Relaxed surfaces of CrSi2 (I4/mmm)

Miller indices refer to the conventional cell with roughly a = 3.1 Å, c = 7.5 Å. A slab's termination, or an adsorbate's site, needn't be the most stable one. Unless it was free, the lattice is the bulk crystal's, which may come from another functional.

A (110) slab (7 Cr and 14 Si atoms), relaxed in r2SCAN:
21
Lattice="4.3149 0 0 -2.1541 3.7388 0 0 0 27.2349" pbc="T T F"
Si 2.131 1.262 7.127
Si 0.03 2.476 7.127
Cr 0 0 7.244
Si 3.258 0.611 9.288
Cr 1.08 1.869 9.316
Si -1.097 3.128 9.288
Cr 0 0 11.467
Si 2.137 1.259 11.455
Si 0.024 2.48 11.455
Si 3.26 0.61 13.617
Cr 1.08 1.869 13.617
Si -1.099 3.129 13.617
Cr 0 0 15.768
Si 2.137 1.259 15.78
Si 0.024 2.48 15.78
Si 3.258 0.611 17.946
Cr 1.08 1.869 17.919
Si -1.097 3.128 17.946
Cr 0 0 19.991
Si 2.131 1.262 20.108
Si 0.03 2.476 20.108

A (101) slab (6 Cr and 12 Si atoms), relaxed in r2SCAN:
18
Lattice="3.0535 0 0 -1.5267 4.0358 0 0 0 30.3199" pbc="T T F"
Si 1.527 0.428 7.241
Cr 1.527 2.824 8.164
Si 0 1.162 9.015
Si 0 3.419 9.956
Cr 1.527 1.71 10.942
Si 0 0.008 11.868
Si 0 2.267 12.791
Cr 1.527 0.566 13.752
Si 1.527 2.9 14.699
Si 0 1.121 15.621
Cr 0 3.455 16.568
Si 1.527 1.754 17.528
Si 1.527 4.014 18.452
Cr 0 2.311 19.378
Si 1.527 0.603 20.364
Si 1.527 2.859 21.305
Cr 0 1.198 22.156
Si 0 3.593 23.079

A (001) slab (4 Cr and 8 Si atoms), relaxed in r2SCAN:
12
Lattice="3.0535 0 0 0 3.0535 0 0 0 27.9181" pbc="T T F"
Si 0 0 7.171
Cr 1.527 1.527 8.376
Si 0 0 9.576
Si 1.527 1.527 10.865
Cr 0 0 12.09
Si 1.527 1.527 13.304
Si 0 0 14.614
Cr 1.527 1.527 15.828
Si 0 0 17.053
Si 1.527 1.527 18.342
Cr 0 0 19.542
Si 1.527 1.527 20.747

A (103) slab (8 Cr and 16 Si atoms), relaxed in r2SCAN:
24
Lattice="3.0535 0 0 -1.5267 5.9106 0 0 0 27.8365" pbc="T T F"
Si 1.527 5.175 7.124
Si 0 3.046 7.174
Cr 1.527 1.189 7.254
Si 0 0.751 9.064
Si 1.527 2.749 9.11
Cr 0 4.7 9.071
Si 1.527 0.394 11.042
Cr 0 2.346 11.037
Si 1.527 4.297 10.988
Si 1.527 1.94 12.931
Si 0 3.947 12.973
Cr 1.527 5.898 12.952
Si 0 1.585 14.906
Cr 1.527 3.538 14.884
Si 0 5.488 14.864
Cr 1.527 1.179 16.799
Si 0 3.131 16.794
Si 1.527 5.138 16.848
Si 0 0.776 18.726
Si 1.527 2.773 18.772
Cr 0 4.736 18.765
Cr 0 2.336 20.582
Si 1.527 0.479 20.663
Si 1.527 4.26 20.713
